Relaxed point defects in Sc6PtCl10 (P-1)

Each is one defect in a periodic cell, named by the atoms that it adds and removes. Nearby atoms may have rearranged, and its site needn't be the most stable one. Unless it was free, the lattice is the bulk crystal's, which may come from another functional.

Sc in place of one Cl atom (Cl29Pt3Sc19, charge -2, atomic moments summing to 2.7 μB), loosely relaxed in r2SCAN:
51
Lattice="-3.3614 -5.0597 -7.8381 -7.5924 -3.0767 7.683 -8.8147 7.946 0.0294" pbc="T T T"
Cl -8.929 -2.321 -5.756
Sc -13.182 1.74 -5.827
Cl -5.692 -4.042 -5.152
Cl -11.155 2.29 -4.285
Cl -7.596 0.64 -3.657
Cl -14.156 0.583 -3.635
Cl -10.846 -1.099 -2.893
Cl -4.276 -1.049 -2.877
Cl -7.718 -2.879 -2.221
Cl -9.837 5.147 -2.156
Sc -12.091 1.076 -2.06
Sc -5.664 1.092 -2.037
Cl -11.059 -4.695 -1.542
Sc -15.053 -0.765 -1.521
Sc -2.002 -0.621 -1.419
Cl -13.216 3.407 -1.362
Sc -8.781 -0.703 -1.317
Cl -6.638 3.452 -1.346
Sc -11.972 -2.288 -0.783
Sc -5.744 -2.308 -0.82
Cl -16.455 1.499 -0.799
Cl -9.838 1.769 -0.84
Sc -7.8 5.766 -0.768
Cl -3.338 1.604 -0.68
Pt -13.102 -0.1 -0.1
Pt -6.634 -0.085 -0.062
Cl -16.459 -1.816 0.538
Sc -11.973 -5.919 0.56
Cl -3.31 -1.721 0.648
Sc -7.62 2.114 0.715
Sc -13.962 2.082 0.803
Cl -13.172 -3.69 1.269
Cl -6.51 -3.618 1.26
Sc -10.916 0.321 1.252
Sc -17.743 0.418 1.271
Cl -8.72 4.49 1.314
Sc -4.695 0.486 1.421
Cl -9.902 -5.198 1.934
Sc -14.098 -1.278 1.922
Sc -7.917 -1.239 1.862
Cl -11.965 2.65 2.116
Sc -10.839 -2.74 2.22
Cl -15.482 0.931 2.618
Cl -8.86 1.063 2.743
Cl -5.691 -0.795 3.479
Cl -12.063 -0.786 3.579
Cl -8.804 -2.471 4.075
Cl -14.057 3.854 4.987
Sc -6.525 -1.899 5.687
Cl -10.78 2.073 5.694
Pt -7.591 -3.07 7.66

Sc in place of one Cl atom (Cl29Pt3Sc19, charge -4), loosely relaxed in r2SCAN:
51
Lattice="-3.3614 -5.0597 -7.8381 -7.5924 -3.0767 7.683 -8.8147 7.946 0.0294" pbc="T T T"
Pt -3.347 -5.01 -7.771
Cl -8.947 -2.172 -5.729
Sc -12.864 1.718 -5.563
Cl -5.704 -4.035 -5.042
Sc -9.969 0.297 -4.919
Cl -14.256 0.538 -3.678
Cl -7.716 0.7 -3.656
Cl -10.91 -1.329 -2.931
Cl -4.274 -1.013 -2.782
Cl -7.717 -2.772 -2.275
Sc -12.052 0.998 -2.26
Sc -5.699 1.124 -2.099
Cl -9.826 5.117 -1.976
Sc -8.71 -0.465 -1.634
Sc -15.193 -0.744 -1.531
Cl -13.267 3.438 -1.474
Cl -10.992 -4.641 -1.354
Cl -6.689 3.471 -1.354
Sc -1.945 -0.609 -1.328
Sc -12.204 -2.318 -0.85
Sc -5.682 -2.191 -0.894
Cl -16.417 1.552 -0.808
Cl -9.93 1.702 -0.663
Cl -3.301 1.656 -0.638
Sc -7.728 5.787 -0.564
Pt -13.16 -0.094 -0.145
Pt -6.622 -0.044 -0.015
Cl -16.367 -2.034 0.462
Cl -9.913 -1.759 0.619
Cl -3.385 -1.694 0.607
Sc -14.159 2.091 0.583
Sc -7.673 2.133 0.687
Sc -11.838 -5.951 0.809
Cl -6.568 -3.538 1.189
Cl -13.112 -3.614 1.266
Sc -11.245 0.485 1.363
Sc -4.619 0.547 1.377
Sc -17.662 0.197 1.487
Cl -8.734 4.378 1.477
Sc -14.342 -1.254 1.911
Sc -7.653 -1.223 1.927
Cl -12.153 2.752 2.016
Cl -9.818 -5.379 2.166
Cl -15.417 1.046 2.627
Cl -8.935 0.943 2.701
Cl -12.176 -0.737 3.474
Cl -5.614 -0.697 3.512
Cl -8.582 -2.394 4.193
Cl -14.105 3.856 4.966
Cl -10.85 2.072 5.576
Sc -6.522 -1.929 5.786

Sc in place of one Cl atom (Cl29Pt3Sc19, charge +1, atomic moments summing to 0.7 μB), loosely relaxed in r2SCAN:
51
Lattice="-3.3614 -5.0597 -7.8381 -7.5924 -3.0767 7.683 -8.8147 7.946 0.0294" pbc="T T T"
Sc -13.218 1.76 -5.798
Cl -8.973 -2.315 -5.719
Cl -5.736 -4.011 -5.119
Cl -11.218 2.359 -4.246
Cl -14.233 0.637 -3.617
Cl -7.645 0.584 -3.63
Cl -10.894 -0.992 -2.935
Cl -4.304 -1.045 -2.756
Cl -7.719 -2.95 -2.141
Sc -12.18 1.118 -2.072
Cl -9.867 5.188 -2.141
Sc -5.685 1.109 -2.048
Sc -15.088 -0.792 -1.593
Sc -8.76 -0.586 -1.458
Cl -10.816 -4.553 -1.384
Sc -2.003 -0.565 -1.448
Cl -13.286 3.408 -1.327
Cl -6.693 3.433 -1.311
Sc -12.067 -2.229 -0.93
Sc -5.589 -2.203 -0.827
Cl -16.521 1.658 -0.688
Cl -9.928 1.692 -0.7
Cl -3.365 1.66 -0.668
Sc -7.853 5.768 -0.747
Pt -10.963 -8.089 -0.141
Pt -13.162 -0.116 -0.092
Pt -6.686 -0.068 -0.037
Sc -8.86 -3.422 0.115
Cl -16.475 -1.801 0.517
Sc -12.05 -5.939 0.619
Cl -3.328 -1.678 0.636
Sc -14.117 2.047 0.758
Sc -7.654 2.16 0.764
Cl -13.043 -3.581 1.142
Cl -6.545 -3.564 1.308
Sc -17.783 0.404 1.34
Cl -8.778 4.513 1.336
Sc -11.174 0.442 1.387
Sc -4.69 0.539 1.421
Cl -9.845 -5.111 1.878
Sc -14.186 -1.319 1.888
Sc -7.725 -1.15 2.019
Cl -12.125 2.68 2.112
Cl -15.506 0.868 2.638
Cl -8.955 1.003 2.73
Cl -12.18 -0.832 3.466
Cl -5.559 -0.782 3.51
Cl -8.644 -2.307 4.2
Cl -14.074 3.868 5.011
Cl -10.751 2.102 5.554
Sc -6.548 -1.935 5.676

Sc in place of one Cl atom (Cl29Pt3Sc19, charge +3, atomic moments summing to 0.6 μB), loosely relaxed in r2SCAN:
51
Lattice="-3.3614 -5.0597 -7.8381 -7.5924 -3.0767 7.683 -8.8147 7.946 0.0294" pbc="T T T"
Sc -13.229 1.638 -5.902
Cl -8.908 -2.259 -5.762
Cl -5.601 -4.046 -5.026
Cl -11.112 2.145 -4.273
Sc -3.207 -3.368 -3.986
Cl -14.147 0.556 -3.646
Cl -7.592 0.659 -3.603
Cl -4.2 -1.114 -2.889
Cl -10.84 -1.161 -2.843
Cl -9.986 5.23 -2.369
Cl -7.575 -2.87 -2.276
Sc -12.107 0.966 -2.083
Sc -5.606 1.231 -2.057
Sc -15.135 -0.788 -1.631
Sc -8.553 -0.691 -1.568
Cl -13.121 3.431 -1.602
Sc -1.971 -0.448 -1.465
Cl -10.892 -4.617 -1.354
Cl -6.73 3.46 -1.385
Sc -12.153 -2.344 -0.924
Sc -5.611 -2.253 -0.874
Cl -16.441 1.521 -0.773
Cl -9.87 1.569 -0.753
Sc -7.794 5.798 -0.801
Cl -3.311 1.707 -0.677
Pt -10.928 -8.096 -0.153
Pt -13.173 -0.131 -0.102
Pt -6.569 -0.031 -0.093
Cl -16.448 -1.874 0.486
Sc -11.991 -5.903 0.591
Cl -9.854 -1.732 0.565
Cl -3.279 -1.652 0.565
Sc -14.171 2.075 0.717
Sc -7.572 2.17 0.746
Cl -13.04 -3.587 1.207
Cl -6.489 -3.536 1.186
Cl -8.805 4.478 1.196
Sc -17.69 0.348 1.27
Sc -11.175 0.53 1.383
Sc -4.627 0.597 1.411
Sc -14.192 -1.303 1.882
Sc -7.592 -1.21 1.908
Cl -12.135 2.749 1.981
Cl -15.5 0.888 2.61
Cl -8.881 0.964 2.638
Cl -12.16 -0.801 3.414
Cl -5.556 -0.731 3.451
Cl -8.567 -2.322 4.148
Cl -14.109 3.9 4.959
Cl -10.812 2.076 5.578
Sc -6.514 -1.834 5.681

Sc in place of one Cl atom (Cl29Pt3Sc19, charge -1, atomic moments summing to 2 μB), loosely relaxed in r2SCAN:
51
Lattice="-3.3614 -5.0597 -7.8381 -7.5924 -3.0767 7.683 -8.8147 7.946 0.0294" pbc="T T T"
Cl -8.89 -2.308 -5.752
Sc -13.176 1.74 -5.813
Cl -5.688 -4.046 -5.144
Cl -11.166 2.324 -4.269
Cl -14.145 0.592 -3.61
Cl -7.595 0.613 -3.632
Cl -10.819 -1.068 -2.945
Cl -4.292 -1.106 -2.77
Cl -7.718 -2.902 -2.153
Cl -9.811 5.147 -2.151
Sc -12.076 1.068 -2.05
Sc -5.665 1.055 -2.017
Cl -11.101 -4.721 -1.57
Sc -15.063 -0.742 -1.514
Sc -1.996 -0.638 -1.423
Sc -8.75 -0.719 -1.33
Cl -13.225 3.368 -1.33
Cl -6.621 3.437 -1.341
Sc -12.043 -2.3 -0.979
Sc -5.718 -2.307 -0.787
Cl -16.443 1.497 -0.764
Cl -9.818 1.741 -0.817
Sc -7.785 5.76 -0.763
Cl -3.341 1.59 -0.683
Pt -13.078 -0.141 -0.082
Pt -6.644 -0.084 -0.02
Sc -12.021 -5.954 0.542
Cl -16.46 -1.804 0.558
Cl -3.295 -1.714 0.665
Sc -7.578 2.15 0.74
Sc -13.989 2.049 0.802
Cl -13.191 -3.713 1.23
Cl -6.496 -3.607 1.295
Sc -17.762 0.434 1.289
Sc -10.926 0.407 1.263
Cl -8.718 4.501 1.316
Sc -4.672 0.495 1.433
Cl -9.971 -5.132 1.876
Sc -10.859 -2.585 1.924
Sc -14.108 -1.309 1.923
Sc -7.817 -1.208 1.925
Cl -12.008 2.657 2.125
Cl -15.476 0.885 2.622
Cl -8.844 1.085 2.745
Cl -5.642 -0.768 3.515
Cl -12.072 -0.874 3.57
Cl -8.786 -2.447 4.084
Cl -14.052 3.869 5.002
Sc -6.559 -1.918 5.662
Cl -10.879 2.074 5.652
Pt -7.582 -3.072 7.665

Sc in place of one Cl atom (Cl29Pt3Sc19, charge -3, atomic moments summing to 0.7 μB), loosely relaxed in r2SCAN:
51
Lattice="-3.3614 -5.0597 -7.8381 -7.5924 -3.0767 7.683 -8.8147 7.946 0.0294" pbc="T T T"
Pt -3.353 -5.025 -7.779
Cl -8.962 -2.159 -5.725
Sc -12.996 1.714 -5.61
Cl -5.74 -4.022 -5.051
Sc -10.059 0.331 -4.862
Cl -14.285 0.554 -3.676
Cl -7.63 0.643 -3.687
Cl -10.924 -1.341 -2.92
Cl -4.278 -1.014 -2.77
Cl -7.701 -2.774 -2.272
Sc -12.037 1.056 -2.297
Sc -5.64 1.136 -2.082
Cl -9.822 5.118 -2.019
Sc -15.131 -0.71 -1.588
Sc -8.689 -0.495 -1.636
Cl -13.258 3.418 -1.48
Sc -1.954 -0.611 -1.359
Cl -10.979 -4.644 -1.342
Cl -6.692 3.461 -1.34
Sc -12.165 -2.314 -0.865
Sc -5.662 -2.216 -0.879
Cl -16.433 1.51 -0.78
Cl -9.902 1.688 -0.666
Cl -3.31 1.658 -0.632
Sc -7.771 5.783 -0.59
Pt -13.144 -0.091 -0.16
Pt -6.609 -0.049 -0.03
Cl -16.375 -1.956 0.486
Cl -9.9 -1.751 0.616
Cl -3.374 -1.699 0.605
Sc -14.156 2.096 0.577
Sc -7.659 2.113 0.703
Sc -11.865 -5.951 0.806
Cl -13.108 -3.587 1.247
Cl -6.573 -3.552 1.195
Sc -11.217 0.511 1.352
Sc -4.616 0.536 1.393
Cl -8.748 4.364 1.448
Sc -17.797 0.185 1.633
Sc -14.217 -1.241 1.885
Sc -7.642 -1.235 1.923
Cl -12.163 2.748 2.023
Cl -9.855 -5.365 2.172
Cl -15.425 0.97 2.607
Cl -8.92 0.936 2.706
Cl -12.134 -0.728 3.465
Cl -5.61 -0.708 3.511
Cl -8.584 -2.383 4.194
Cl -14.104 3.869 5.001
Cl -10.856 2.086 5.608
Sc -6.539 -1.907 5.787

Pt in place of one Sc atom (Cl30Pt4Sc17, charge +1), relaxed in r2SCAN:
51
Lattice="-3.3614 -5.0597 -7.8381 -7.5924 -3.0767 7.683 -8.8147 7.946 0.0294" pbc="T T T"
Pt -12.213 2.874 -7.74
Cl -8.69 -2.241 -5.859
Sc -13.203 1.708 -5.676
Cl -5.707 -4.048 -5.047
Cl -11.151 2.113 -4.261
Cl -14.48 0.583 -3.685
Cl -7.621 0.658 -3.57
Cl -10.557 -1.906 -3.191
Cl -4.302 -1.043 -2.742
Cl -7.605 -2.86 -2.15
Sc -5.547 1.149 -2.063
Cl -9.841 5.149 -2.131
Sc -15.206 -0.626 -1.664
Pt -11.357 0.102 -1.69
Sc -8.707 -0.666 -1.572
Cl -11.061 -4.744 -1.361
Sc -2.01 -0.636 -1.444
Cl -13.452 3.414 -1.285
Cl -6.519 3.47 -1.296
Sc -12.013 -2.334 -1.165
Sc -5.639 -2.256 -0.819
Cl -16.53 1.521 -0.7
Cl -3.283 1.629 -0.667
Cl -9.52 1.979 -0.689
Sc -7.845 5.735 -0.748
Pt -13.341 -0.032 -0.112
Pt -6.611 -0.025 -0.038
Cl -16.454 -1.79 0.509
Sc -11.985 -5.941 0.746
Cl -9.899 -1.809 0.687
Cl -3.311 -1.688 0.651
Sc -14.311 2.191 0.721
Sc -7.477 2.209 0.815
Sc -11.005 0.682 0.903
Cl -13.081 -3.465 1.051
Cl -6.557 -3.453 1.33
Cl -8.639 4.523 1.386
Sc -17.841 0.376 1.499
Sc -4.582 0.53 1.465
Sc -14.247 -1.3 1.882
Cl -12.184 2.628 1.941
Sc -7.678 -1.178 1.982
Cl -9.951 -5.326 2.068
Cl -9.013 0.967 2.592
Cl -15.499 0.9 2.663
Cl -12.25 -0.785 3.314
Cl -5.664 -0.686 3.528
Cl -8.644 -2.342 4.208
Cl -14.113 3.872 5.013
Cl -10.81 2.261 5.52
Sc -6.603 -1.931 5.742

Pt in place of one Sc atom (Cl30Pt4Sc17, charge -1, atomic moments summing to 1.5 μB), relaxed in r2SCAN:
51
Lattice="-3.3614 -5.0597 -7.8381 -7.5924 -3.0767 7.683 -8.8147 7.946 0.0294" pbc="T T T"
Pt -3.39 -5.055 -7.785
Cl -8.761 -2.257 -5.926
Sc -13.152 1.744 -5.681
Cl -5.774 -4.039 -5.128
Cl -11.158 2.302 -4.226
Cl -14.472 0.636 -3.711
Cl -7.702 0.568 -3.649
Cl -10.498 -2.063 -3.174
Cl -4.325 -1.088 -2.71
Cl -9.779 5.256 -2.232
Cl -7.541 -3.056 -2.133
Sc -5.705 1.087 -2.078
Sc -15.148 -0.593 -1.687
Sc -8.713 -0.883 -1.622
Pt -11.15 0.271 -1.633
Cl -11.137 -4.728 -1.4
Sc -2.004 -0.604 -1.422
Cl -6.588 3.473 -1.337
Cl -13.317 3.423 -1.224
Sc -11.967 -2.219 -1.141
Sc -5.637 -2.285 -0.766
Cl -16.501 1.537 -0.718
Cl -3.364 1.603 -0.705
Sc -7.845 5.756 -0.702
Cl -9.781 2.514 -0.422
Pt -13.25 -0.076 -0.097
Pt -6.746 -0.069 -0.077
Cl -16.416 -1.757 0.473
Cl -3.329 -1.693 0.649
Sc -12.019 -5.95 0.677
Cl -9.946 -1.959 0.722
Sc -14.173 2.141 0.723
Sc -7.588 2.197 0.758
Sc -10.851 0.652 0.887
Cl -13.139 -3.51 1.012
Cl -6.556 -3.545 1.37
Sc -17.84 0.421 1.429
Sc -4.699 0.499 1.372
Cl -8.426 4.642 1.572
Sc -14.186 -1.307 1.862
Sc -7.715 -1.222 1.94
Cl -9.988 -5.296 2.019
Cl -12.157 2.539 2.086
Cl -15.468 0.87 2.623
Cl -8.983 0.932 2.684
Cl -12.273 -0.876 3.429
Cl -5.689 -0.696 3.5
Cl -8.659 -2.369 4.181
Cl -14.117 3.891 5.033
Cl -10.75 2.314 5.474
Sc -6.624 -1.903 5.731

Pt in place of one Sc atom (Cl30Pt4Sc17, charge -3), relaxed in r2SCAN:
51
Lattice="-3.3614 -5.0597 -7.8381 -7.5924 -3.0767 7.683 -8.8147 7.946 0.0294" pbc="T T T"
Sc -12.909 1.845 -5.691
Cl -9.059 -2.478 -5.559
Cl -5.601 -4.004 -5.117
Cl -11.186 2.221 -3.922
Cl -14.088 0.386 -3.776
Cl -7.679 0.528 -3.597
Cl -10.968 -1.137 -2.674
Cl -4.207 -1.089 -2.631
Cl -7.646 -2.723 -2.283
Sc -9.652 -6.838 -2.037
Sc -12.349 1.03 -1.979
Sc -5.585 1.07 -2.037
Cl -9.708 5.262 -1.899
Cl -7.344 -5.884 -1.791
Sc -15.321 -0.839 -1.695
Sc -8.671 -0.614 -1.454
Cl -7.003 3.204 -1.46
Cl -10.853 -4.553 -1.323
Sc -1.718 -0.461 -1.245
Cl -13.207 3.4 -1.214
Sc -12.372 -2.363 -0.778
Sc -5.64 -2.266 -0.849
Cl -3.343 1.615 -0.669
Cl -10.085 1.531 -0.591
Sc -7.545 5.798 -0.613
Pt -13.482 -0.197 -0.037
Pt -19.436 -0.097 0.018
Pt -6.643 -0.085 -0.036
Cl -16.164 -2.967 0.117
Pt -16.675 0.086 0.304
Cl -10.033 -1.708 0.626
Cl -3.144 -1.615 0.714
Sc -14.681 1.954 0.723
Sc -7.654 2.099 0.758
Sc -11.42 -5.813 0.942
Cl -13.059 -3.798 1.199
Cl -6.649 -3.523 1.209
Sc -4.611 0.517 1.381
Cl -8.622 4.472 1.415
Sc -11.573 0.426 1.486
Sc -15.049 -1.219 1.781
Sc -7.719 -1.247 1.935
Cl -12.389 2.661 2.044
Cl -9.735 -4.94 2.315
Cl -9.036 0.907 2.627
Cl -15.321 0.997 3.026
Cl -5.665 -0.795 3.35
Cl -12.123 -0.893 3.565
Cl -8.498 -2.235 4.344
Cl -14.155 3.836 4.845
Cl -10.715 2.071 5.37

Pt in place of one Sc atom (Cl30Pt4Sc17, charge -2, atomic moments summing to 0.7 μB), relaxed in r2SCAN:
51
Lattice="-3.3614 -5.0597 -7.8381 -7.5924 -3.0767 7.683 -8.8147 7.946 0.0294" pbc="T T T"
Sc -12.985 1.81 -5.722
Cl -9.071 -2.472 -5.571
Cl -5.563 -3.991 -5.129
Cl -11.257 2.207 -3.976
Cl -14.256 0.46 -3.704
Cl -7.69 0.61 -3.605
Cl -10.973 -1.119 -2.679
Cl -4.177 -1.083 -2.595
Cl -7.622 -2.566 -2.454
Sc -9.562 -6.859 -1.957
Sc -12.397 1.012 -2.014
Sc -5.581 1.078 -2.041
Cl -9.682 5.29 -1.883
Sc -15.267 -1.179 -1.766
Sc -8.677 -0.561 -1.467
Cl -7.056 3.207 -1.483
Cl -7.569 -5.459 -1.322
Cl -10.899 -4.593 -1.287
Sc -1.717 -0.46 -1.23
Cl -13.206 3.389 -1.221
Sc -5.704 -2.28 -0.896
Sc -12.295 -2.364 -0.74
Cl -10.125 1.537 -0.6
Cl -3.323 1.61 -0.65
Sc -7.496 5.753 -0.589
Pt -13.541 -0.224 -0.092
Cl -16.091 -3.074 0.033
Pt -6.631 -0.082 -0.032
Pt -19.417 -0.109 0.051
Pt -16.587 0.084 0.062
Cl -10.015 -1.71 0.615
Cl -3.092 -1.604 0.734
Sc -14.624 2 0.691
Sc -7.662 2.093 0.761
Sc -11.45 -5.761 0.955
Cl -13.049 -3.752 1.255
Cl -6.536 -3.463 1.287
Sc -11.602 0.393 1.446
Sc -4.607 0.526 1.398
Cl -8.595 4.499 1.44
Sc -15.105 -1.283 1.692
Sc -7.657 -1.232 1.972
Cl -12.419 2.613 2.071
Cl -9.742 -4.953 2.308
Cl -9.041 0.889 2.597
Cl -15.508 0.947 2.856
Cl -5.576 -0.773 3.435
Cl -12.129 -0.877 3.555
Cl -8.414 -2.247 4.412
Cl -14.206 3.766 4.847
Cl -10.543 1.895 5.365

Pt in place of one Sc atom (Cl30Pt4Sc17, charge -4, atomic moments summing to 0.8 μB), relaxed in r2SCAN:
51
Lattice="-3.3614 -5.0597 -7.8381 -7.5924 -3.0767 7.683 -8.8147 7.946 0.0294" pbc="T T T"
Sc -12.999 1.811 -5.678
Cl -9.045 -2.471 -5.585
Cl -5.661 -4.028 -5.094
Cl -11.193 2.205 -3.984
Cl -14.101 0.378 -3.741
Cl -7.647 0.57 -3.62
Cl -10.919 -1.145 -2.708
Cl -4.226 -1.101 -2.679
Cl -7.62 -2.738 -2.291
Sc -5.576 1.084 -2.055
Sc -9.68 -6.891 -2.005
Sc -12.314 1.021 -1.985
Cl -9.713 5.21 -1.926
Cl -7.311 -5.924 -1.757
Sc -15.385 -0.702 -1.479
Sc -8.642 -0.615 -1.485
Cl -6.929 3.241 -1.444
Cl -10.82 -4.577 -1.332
Sc -1.814 -0.523 -1.321
Cl -13.191 3.4 -1.251
Sc -12.337 -2.368 -0.793
Sc -5.61 -2.276 -0.838
Cl -3.365 1.604 -0.678
Cl -10 1.548 -0.61
Sc -7.569 5.836 -0.601
Pt -6.628 -0.089 -0.052
Pt -13.334 -0.204 -0.013
Pt -19.636 -0.129 -0.014
Cl -16.17 -2.889 0.168
Pt -16.98 0.144 0.42
Cl -9.955 -1.728 0.617
Cl -3.221 -1.666 0.687
Sc -14.711 1.878 0.663
Sc -7.652 2.094 0.733
Sc -11.484 -5.836 0.923
Cl -13.058 -3.828 1.17
Cl -6.637 -3.544 1.195
Sc -4.617 0.506 1.378
Cl -8.633 4.464 1.406
Sc -11.488 0.459 1.518
Sc -15.097 -1.079 1.725
Sc -7.697 -1.26 1.921
Cl -12.346 2.689 2.034
Cl -9.744 -5.038 2.291
Cl -8.966 0.916 2.655
Cl -15.246 1.063 3.049
Cl -5.647 -0.805 3.368
Cl -11.994 -0.871 3.626
Cl -8.497 -2.273 4.301
Cl -14.128 3.85 4.89
Cl -10.758 2.166 5.413

Pt in place of one Cl atom (Cl29Pt4Sc18, charge +1), loosely relaxed in r2SCAN:
51
Lattice="-3.3614 -5.0597 -7.8381 -7.5924 -3.0767 7.683 -8.8147 7.946 0.0294" pbc="T T T"
Sc -13.197 1.76 -5.865
Cl -8.932 -2.31 -5.73
Cl -5.696 -4.061 -5.13
Cl -11.156 2.14 -4.315
Cl -14.162 0.582 -3.633
Cl -7.605 0.617 -3.575
Cl -10.868 -1.154 -2.827
Cl -4.29 -1.101 -2.79
Cl -7.628 -2.909 -2.229
Sc -12.137 1.038 -2.092
Cl -9.82 5.136 -2.148
Sc -5.554 1.091 -2.034
Sc -15.17 -0.76 -1.585
Sc -8.585 -0.708 -1.553
Sc -2.011 -0.62 -1.505
Cl -11.039 -4.676 -1.429
Cl -13.24 3.338 -1.381
Cl -6.661 3.386 -1.352
Sc -12.198 -2.36 -0.923
Sc -5.616 -2.299 -0.872
Cl -16.454 1.502 -0.752
Sc -7.779 5.712 -0.781
Cl -9.88 1.56 -0.726
Cl -3.354 1.6 -0.723
Pt -13.182 -0.137 -0.108
Pt -6.61 -0.082 -0.055
Cl -16.433 -1.868 0.492
Cl -9.898 -1.777 0.574
Cl -3.275 -1.7 0.598
Sc -14.158 2.081 0.711
Sc -7.591 2.142 0.758
Sc -11.777 -5.78 0.851
Cl -13.18 -3.594 1.169
Cl -6.5 -3.543 1.238
Cl -8.743 4.496 1.285
Sc -11.208 0.476 1.387
Sc -4.609 0.559 1.418
Sc -17.777 0.641 1.493
Sc -14.244 -1.314 1.865
Sc -7.638 -1.264 1.925
Cl -12.145 2.686 2.074
Pt -9.864 -5.2 2.23
Cl -15.432 0.873 2.659
Cl -8.916 0.924 2.663
Cl -12.188 -0.854 3.409
Cl -5.622 -0.772 3.478
Cl -8.581 -2.396 4.193
Cl -14.113 3.879 4.994
Cl -10.848 2.108 5.546
Sc -6.548 -1.892 5.777
Pt -7.59 -3.076 7.681

Pt in place of one Cl atom (Cl29Pt4Sc18, charge -3), loosely relaxed in r2SCAN:
51
Lattice="-3.3614 -5.0597 -7.8381 -7.5924 -3.0767 7.683 -8.8147 7.946 0.0294" pbc="T T T"
Pt -12.16 2.876 -7.804
Sc -13.177 1.757 -5.807
Cl -8.905 -2.326 -5.738
Cl -5.67 -4.013 -5.149
Cl -11.156 2.293 -4.247
Cl -7.605 0.569 -3.668
Cl -14.188 0.605 -3.626
Cl -10.864 -1.082 -2.928
Cl -4.271 -1.15 -2.735
Cl -7.654 -2.961 -2.221
Sc -12.106 1.04 -2.055
Sc -5.676 1.012 -2.054
Cl -9.839 5.095 -2.104
Cl -11.145 -4.765 -1.647
Sc -15.099 -0.746 -1.537
Sc -1.97 -0.622 -1.434
Cl -13.201 3.366 -1.334
Cl -6.664 3.406 -1.34
Sc -8.808 -0.88 -1.219
Sc -12.131 -2.371 -0.936
Sc -5.702 -2.307 -0.822
Cl -16.429 1.504 -0.763
Cl -9.867 1.626 -0.729
Cl -3.32 1.585 -0.701
Sc -7.8 5.745 -0.739
Pt -13.134 -0.154 -0.085
Pt -6.607 -0.099 -0.022
Cl -16.459 -1.834 0.544
Sc -11.91 -5.893 0.556
Pt -10.008 -1.92 0.692
Cl -3.271 -1.725 0.672
Sc -14.01 2.038 0.783
Sc -7.595 2.094 0.756
Cl -13.266 -3.715 1.116
Cl -6.423 -3.619 1.307
Sc -17.762 0.446 1.301
Sc -11.024 0.306 1.404
Sc -4.645 0.491 1.419
Cl -8.718 4.482 1.356
Cl -9.892 -5.257 1.926
Sc -14.114 -1.349 1.912
Sc -7.771 -1.253 1.952
Cl -12.023 2.648 2.125
Cl -15.468 0.858 2.637
Cl -8.854 1.087 2.778
Cl -12.162 -0.847 3.548
Cl -5.557 -0.766 3.541
Cl -8.602 -2.537 4.14
Cl -14.06 3.823 4.994
Cl -10.903 2.081 5.538
Sc -6.568 -1.925 5.666

Pt in place of one Cl atom (Cl29Pt4Sc18, charge -2, atomic moments summing to 0.7 μB), loosely relaxed in r2SCAN:
51
Lattice="-3.3614 -5.0597 -7.8381 -7.5924 -3.0767 7.683 -8.8147 7.946 0.0294" pbc="T T T"
Sc -13.185 1.727 -5.815
Cl -8.903 -2.327 -5.742
Cl -5.672 -4.045 -5.143
Cl -11.165 2.273 -4.26
Cl -7.599 0.576 -3.656
Cl -14.179 0.599 -3.617
Cl -10.871 -1.075 -2.925
Cl -4.276 -1.136 -2.732
Cl -7.646 -2.938 -2.218
Sc -12.11 1.046 -2.05
Sc -5.666 1.027 -2.052
Cl -9.824 5.103 -2.109
Cl -11.114 -4.751 -1.579
Sc -15.104 -0.746 -1.54
Sc -1.975 -0.635 -1.439
Cl -13.202 3.36 -1.334
Cl -6.66 3.408 -1.334
Sc -8.782 -0.857 -1.249
Sc -12.124 -2.348 -0.944
Sc -5.688 -2.307 -0.818
Cl -16.452 1.496 -0.757
Cl -9.87 1.627 -0.727
Cl -3.317 1.579 -0.696
Sc -7.797 5.738 -0.737
Pt -19.752 -0.196 -0.124
Pt -13.141 -0.147 -0.089
Pt -6.61 -0.096 -0.028
Cl -16.46 -1.83 0.545
Sc -11.954 -5.933 0.579
Pt -9.983 -1.914 0.689
Cl -3.27 -1.725 0.663
Sc -14.035 2.043 0.775
Sc -7.586 2.101 0.753
Cl -13.217 -3.697 1.117
Cl -6.443 -3.617 1.297
Sc -17.771 0.438 1.315
Cl -8.722 4.472 1.342
Sc -11.042 0.313 1.383
Sc -4.647 0.49 1.423
Cl -9.917 -5.273 1.92
Sc -14.12 -1.348 1.908
Sc -7.748 -1.261 1.948
Cl -12.043 2.63 2.115
Cl -15.472 0.848 2.628
Cl -8.855 1.057 2.756
Cl -12.167 -0.839 3.53
Cl -5.556 -0.776 3.539
Cl -8.595 -2.493 4.166
Cl -14.068 3.832 5.004
Cl -10.891 2.093 5.55
Sc -6.559 -1.93 5.672
